Relaxed surfaces of AgNbO3 (Pbcm)

Miller indices refer to the conventional cell with roughly a = 5.5 Å, b = 5.6 Å, c = 15.6 Å. A slab's termination, or an adsorbate's site, needn't be the most stable one. Unless it was free, the lattice is the bulk crystal's, which may come from another functional.

A (106) slab (40 Ag, 40 Nb and 120 O atoms), relaxed in r2SCAN with the first 84 atoms held:
200
Lattice="5.6385 0 0 0 36.9012 0 0 0 27.9478" pbc="T T F"
Nb 4.049 0.287 11.636
Nb 1.23 9.578 11.604
Nb 4.409 18.738 11.636
Nb 1.59 28.029 11.604
O 5.446 8.394 11.902
O 2.587 17.607 11.908
O 3.012 26.845 11.902
O 0.232 36.057 11.908
O 1.53 3.948 12.079
O 2.627 7.974 12.097
O 4.229 13.191 12.07
O 5.406 17.212 12.091
O 1.289 22.398 12.079
O 0.192 26.425 12.097
O 4.229 31.642 12.07
O 3.052 35.663 12.091
Ag 4.059 3.607 12.238
Ag 1.41 12.938 12.188
Ag 4.399 22.057 12.238
Ag 1.41 31.388 12.188
Nb 4.049 6.985 12.812
Nb 1.59 16.277 12.782
Nb 4.409 25.436 12.812
Nb 1.23 34.727 12.782
Ag 1.24 1.204 13.356
Ag 4.229 10.324 13.406
Ag 1.579 19.655 13.356
Ag 4.229 28.774 13.406
O 4.35 0.863 13.515
O 0.232 6.049 13.503
O 1.41 10.071 13.524
O 3.012 15.287 13.497
O 4.108 19.314 13.515
O 2.587 24.5 13.503
O 1.41 28.521 13.524
O 5.446 33.738 13.497
O 3.052 5.655 13.686
O 0.192 14.867 13.692
O 5.406 24.105 13.686
O 2.627 33.318 13.692
Nb 1.23 4.524 13.958
Nb 4.409 13.684 13.99
Nb 1.59 22.975 13.958
Nb 4.049 32.134 13.99
O 5.446 3.34 14.256
O 2.587 12.553 14.261
O 3.012 21.791 14.256
O 0.232 31.003 14.261
O 4.229 8.137 14.424
O 5.406 12.158 14.445
O 1.289 17.344 14.433
O 4.229 26.588 14.424
O 3.052 30.609 14.445
O 1.53 35.795 14.433
O 2.627 2.92 14.451
Ag 1.41 7.884 14.542
O 0.192 21.371 14.451
Ag 1.41 26.334 14.542
Ag 4.399 17.003 14.591
Ag 4.059 35.454 14.591
Nb 1.59 11.223 15.136
Nb 1.23 29.673 15.136
Nb 4.049 1.931 15.166
Nb 4.409 20.381 15.166
Ag 1.579 14.601 15.71
Ag 1.24 33.051 15.71
Ag 4.229 5.27 15.759
Ag 4.229 23.72 15.759
O 0.232 0.995 15.856
O 1.41 5.016 15.877
O 3.012 10.233 15.85
O 4.108 14.26 15.869
O 2.587 19.446 15.856
O 1.41 23.467 15.877
O 5.446 28.684 15.85
O 4.35 32.71 15.869
O 3.052 0.601 16.04
O 0.192 9.813 16.046
O 5.406 19.051 16.04
O 2.627 28.264 16.046
Nb 4.409 8.629 16.343
Nb 1.59 17.921 16.312
Nb 4.049 27.08 16.343
Nb 1.23 36.371 16.312
O 4.461 17.717 6.821
O 3.997 36.167 6.821
Ag 2.592 0.661 7.544
Ag 0.227 19.112 7.544
O 4.012 6.313 8.147
O 4.445 24.764 8.147
O 2.649 15.686 8.324
O 0.171 34.137 8.324
Nb 4.147 16.831 8.36
Nb 4.311 35.281 8.36
Ag 5.098 8.688 8.807
Ag 3.36 27.138 8.807
O 1.352 1.641 8.874
Ag 2.595 7.622 8.866
O 4.284 10.728 8.869
O 0.036 15.927 8.899
O 1.467 20.092 8.874
Ag 0.224 26.073 8.866
O 4.174 29.179 8.869
O 2.784 34.378 8.899
O 0.282 4.185 9.373
O 0.048 13.258 9.393
Nb 1.459 14.368 9.411
O 2.538 22.636 9.373
O 2.772 31.709 9.393
Nb 1.36 32.819 9.411
Nb 4.267 5.046 9.455
Nb 4.19 23.496 9.455
O 2.94 3.811 9.624
O 2.856 13.173 9.582
O 5.518 22.262 9.624
O 5.601 31.624 9.582
Ag 1.442 17.823 9.736
O 4.002 18.112 9.749
Ag 1.378 36.274 9.736
O 4.456 36.563 9.749
O 1.424 8.941 9.798
O 1.396 27.392 9.798
Nb 1.243 2.733 10.335
Nb 4.175 11.775 10.291
Nb 1.577 21.184 10.335
Nb 4.283 30.226 10.291
O 4.371 5.894 11.115
Ag 1.327 6.246 11.076
O 1.499 15.116 11.142
Ag 4.374 15.2 11.069
O 4.087 24.344 11.115
Ag 1.492 24.696 11.076
O 1.32 33.567 11.142
Ag 4.084 33.65 11.069
O 5.405 1.898 11.161
O 0.203 11.126 11.191
O 3.052 20.348 11.161
O 2.617 29.576 11.191
O 2.62 1.42 11.268
O 2.979 10.772 11.328
O 0.2 19.87 11.268
O 5.479 29.223 11.328
O 2.659 7.435 16.62
O 0.16 25.886 16.62
O 3.019 16.788 16.679
O 5.439 35.239 16.679
O 4.139 3.092 16.805
O 5.436 7.082 16.757
O 1.267 12.314 16.833
O 0.233 16.31 16.787
O 4.319 21.542 16.805
O 3.022 25.532 16.757
O 1.552 30.764 16.833
O 2.586 34.76 16.787
Ag 1.265 3.008 16.878
Ag 4.311 11.962 16.871
Ag 1.555 21.458 16.878
Ag 4.146 30.412 16.871
Nb 4.396 15.474 17.613
Nb 4.062 33.925 17.613
Nb 1.464 6.433 17.657
Nb 1.355 24.883 17.657
O 4.215 9.266 18.149
O 4.243 27.717 18.149
O 1.636 0.096 18.199
Ag 4.197 0.384 18.212
O 1.183 18.546 18.199
Ag 4.261 18.835 18.212
O 2.699 14.397 18.324
O 0.121 32.847 18.324
O 2.782 5.035 18.366
O 0.037 23.485 18.366
Nb 4.179 3.839 18.537
Nb 1.371 13.162 18.493
Nb 4.279 22.29 18.537
Nb 1.448 31.612 18.493
O 5.591 4.949 18.554
O 5.357 14.023 18.575
O 2.867 23.4 18.554
O 3.101 32.473 18.575
O 5.603 2.281 19.048
O 2.855 20.731 19.048
O 1.355 7.479 19.079
Ag 0.541 9.52 19.141
Ag 3.043 10.585 19.082
O 4.286 16.566 19.074
O 1.465 25.93 19.079
Ag 2.278 27.97 19.141
Ag 5.415 29.036 19.082
O 4.171 35.017 19.074
Nb 1.491 1.377 19.588
O 2.99 2.521 19.624
Nb 1.328 19.828 19.588
O 5.468 20.972 19.624
O 1.626 11.895 19.801
O 1.193 30.345 19.801
Ag 3.046 17.547 20.404
Ag 5.412 35.997 20.404
O 1.178 0.491 21.127
O 1.642 18.941 21.127

A (001) slab (8 Ag, 8 Nb and 24 O atoms), relaxed in r2SCAN:
40
Lattice="5.5753 0 0 0 5.6385 0 0 0 30.3585" pbc="T T F"
O 3.686 4.174 7.267
Ag 1.457 4.142 7.447
O 0.144 5.551 8.829
O 0.11 2.741 8.87
Nb 4.196 4.274 8.956
Nb 1.342 1.419 9.516
O 2.805 2.684 9.472
O 2.835 5.598 9.488
Ag 4.073 1.464 11.173
O 4.618 4.141 11.206
Ag 1.469 4.235 11.158
O 0.895 1.362 11.277
O 2.857 0.037 12.865
O 2.676 2.862 12.912
Nb 4.217 4.353 13.007
Nb 1.399 1.536 13.406
O 5.471 2.685 13.529
O 0.082 5.519 13.481
O 3.752 4.241 15.146
O 1.824 1.397 15.212
Ag 4.204 1.382 15.187
Ag 1.371 4.256 15.172
O 0.105 2.954 16.829
O 5.493 0.12 16.878
Nb 4.176 4.102 16.952
Nb 1.358 1.286 17.352
O 2.899 2.777 17.446
O 2.719 5.601 17.494
O 4.68 4.276 19.082
Ag 4.106 1.404 19.2
O 0.958 1.498 19.153
Ag 1.502 4.174 19.185
Nb 4.233 4.219 20.843
O 2.74 0.04 20.871
O 2.77 2.955 20.887
Nb 1.379 1.365 21.402
O 5.432 0.087 21.529
O 5.466 2.897 21.488
Ag 4.118 1.496 22.911
O 1.889 1.464 23.092

A (212) slab (40 Ag, 40 Nb and 120 O atoms), relaxed in r2SCAN with the first 99 atoms held:
200
Lattice="12.5799 0 0 2.4709 16.3606 0 0 0 29.0516" pbc="T T F"
Nb 2.859 14.077 11.615
O 7.914 3.918 11.823
O 2.859 12.098 11.823
O 6.739 16.178 11.79
O 11.577 8.03 11.891
O 13.772 9.834 11.894
O 7.108 10.334 11.945
O 4.997 13.922 11.889
O 10.9 14.415 11.916
Ag 5.653 8.056 11.972
O 12.772 2.21 12.12
Ag 1.79 4.021 12.144
O 3.925 6.31 12.149
Ag 9.315 12.201 12.144
Ag 12.874 16.282 12.116
O 6.107 1.833 12.452
O 9.828 5.924 12.457
Nb 11.966 6.21 12.591
Nb 3.182 10.319 12.653
Nb 6.589 14.439 12.742
Nb 7.913 2.187 12.805
O 10.052 2.473 12.938
O 1.193 6.565 12.943
O 3.375 2.087 13.246
Ag 5.51 4.376 13.252
O 7.108 6.187 13.275
Ag 9.477 8.475 13.28
Ag 13.035 12.557 13.252
Ag 1.647 0.341 13.423
O 8.303 0.367 13.504
O 11.45 10.342 13.48
O 4.773 10.835 13.506
O 2.663 14.423 13.451
O 8.578 14.924 13.501
O 11.966 4.479 13.572
O 3.032 8.58 13.606
O 6.912 12.659 13.572
Nb 3.182 6.611 13.843
Nb 6.912 10.681 13.78
Nb 11.644 2.549 13.932
Nb 10.384 14.84 13.994
O 11.793 0.58 14.169
O 2.859 4.681 14.203
O 10.384 12.862 14.203
O 6.522 8.793 14.271
O 8.718 10.597 14.274
O 2.053 11.098 14.324
O 12.523 14.686 14.269
O 5.846 15.179 14.295
Ag 13.178 8.819 14.352
Ag 5.349 0.685 14.495
O 7.718 2.974 14.5
Ag 9.315 4.784 14.523
O 11.45 7.073 14.528
Ag 4.261 12.964 14.523
O 1.053 2.596 14.832
O 4.773 6.688 14.837
Nb 6.912 6.973 14.97
Nb 10.707 11.082 15.033
Nb 14.115 15.202 15.122
Nb 2.859 2.951 15.184
O 4.997 3.236 15.318
O 8.718 7.328 15.323
O 10.9 2.851 15.626
Ag 13.035 5.14 15.631
Ag 7.981 13.32 15.631
O 2.053 6.95 15.655
Ag 4.422 9.239 15.659
Ag 9.172 1.104 15.802
O 10.188 15.187 15.83
O 3.248 1.13 15.884
O 6.396 11.106 15.859
O 12.299 11.599 15.885
O 3.524 15.687 15.881
O 6.912 5.242 15.951
O 10.558 9.343 15.985
O 14.437 13.423 15.951
Nb 10.707 7.375 16.222
Nb 1.857 11.444 16.16
Nb 6.589 3.313 16.312
Nb 5.33 15.604 16.374
O 6.739 1.344 16.548
O 10.384 5.445 16.582
O 5.33 13.625 16.582
O 7.468 15.449 16.648
O 1.468 9.557 16.65
Ag 8.124 9.583 16.731
O 3.663 11.361 16.653
O 9.579 11.861 16.704
O 13.371 15.942 16.675
Ag 0.294 1.448 16.875
O 2.663 3.737 16.879
Ag 4.261 5.548 16.903
O 6.396 7.836 16.908
Ag 11.786 13.728 16.903
O 8.578 3.359 17.211
O 12.299 7.451 17.216
Nb 1.857 7.736 17.349
Nb 5.652 11.846 17.412
O 4.975 1.146 6.93
Ag 3.703 2.836 7.241
O 2.112 4.207 7.45
O 7.725 0.653 8.145
O 12.592 5.953 8.204
Nb 5.874 0.362 8.253
O 8.032 14.827 8.358
O 5.287 4.4 8.636
Ag 10.627 10.966 8.593
O 9.479 2.651 8.693
Ag 7.466 3.782 8.773
Ag 10.977 7.305 8.807
Nb 1.235 4.836 8.86
O 9.331 8.818 8.885
O 5.998 13.131 9.137
Nb 9.294 0.962 9.341
O 7.943 11.225 9.34
O 11.972 15.258 9.33
O 0.516 3.025 9.421
Nb 7.799 13.142 9.394
O 10.077 13.09 9.42
O 12.158 9.516 9.5
Ag 10.829 4.261 9.658
O 8.914 5.548 9.743
O 2.782 5.754 9.717
Ag 5.299 15.213 9.677
O 5.296 1.173 9.815
O 11.261 0.977 9.956
Nb 4.66 5.171 10.127
Nb 8.5 9.514 10.312
Nb 11.596 13.7 10.369
Nb 0.43 1.463 10.477
O 2.516 1.567 10.544
Ag 5.285 11.435 10.556
O 6.206 6.033 10.655
O 3.338 15.81 10.723
O 8.451 1.208 10.94
Ag 2.152 7.757 10.873
O 12.408 5.366 10.986
O 12.092 11.941 11.001
O 13.696 14.138 11.066
Ag 9.159 15.93 11.14
O 4.41 3.635 11.186
O 8.071 7.887 11.201
O 3.99 9.582 11.178
O 7.821 13.71 11.155
Nb 12.036 9.847 11.254
O 9.938 10.183 11.252
Nb 8.252 5.806 11.389
Nb 4.102 1.71 11.534
Nb 9.054 16.031 17.479
Nb 10.336 3.778 17.613
O 12.494 3.918 17.62
O 5.945 3.458 18.047
O 9.476 7.964 17.994
Ag 11.876 9.869 17.959
O 3.529 8.357 18.051
Ag 2.949 14.193 18.066
O 5.121 16.125 18.127
O 8.523 0.057 18.312
Ag 4.192 1.909 18.329
O 7.303 12.308 18.262
O 10.684 1.919 18.355
O 1.97 6.116 18.368
O 14.028 11.603 18.385
Ag 7.413 5.368 18.52
Nb 5.53 8.052 18.489
Nb 9.271 12.248 18.451
O 9.413 14.072 18.518
O 5.476 10.222 18.581
Nb 1.363 4.257 18.682
O 12.573 0.002 18.805
Nb 10.364 0.079 18.776
O 12.941 14.322 18.794
O 5.229 6.346 18.939
O 4.55 12.865 19.045
O 5.836 0.296 19.053
O 11.1 11.809 19.127
Ag 7.622 2.128 19.161
O 2.091 2.511 19.248
O 10.098 4.443 19.302
Ag 3.288 10.666 19.254
Nb 12.837 12.586 19.466
Nb 8.898 8.627 19.606
O 8.871 10.544 19.587
Nb 1.381 0.757 19.818
O 7.039 8.217 19.784
O 13.045 4.732 20.168
Ag 7.569 14.938 20.189
Ag 11.333 6.178 20.371
Ag 6.658 11.169 20.488
Ag 11.474 2.924 20.612
O 12.891 16.358 20.561
Nb 4.817 13.858 20.667
O 9.979 7.869 20.806
O 4.876 15.787 20.754
O 0.404 1.385 21.155
O 13.251 12.592 21.162
O 6.491 13.294 21.241
Ag 14.308 14.844 21.433
O 3.488 13.456 21.769
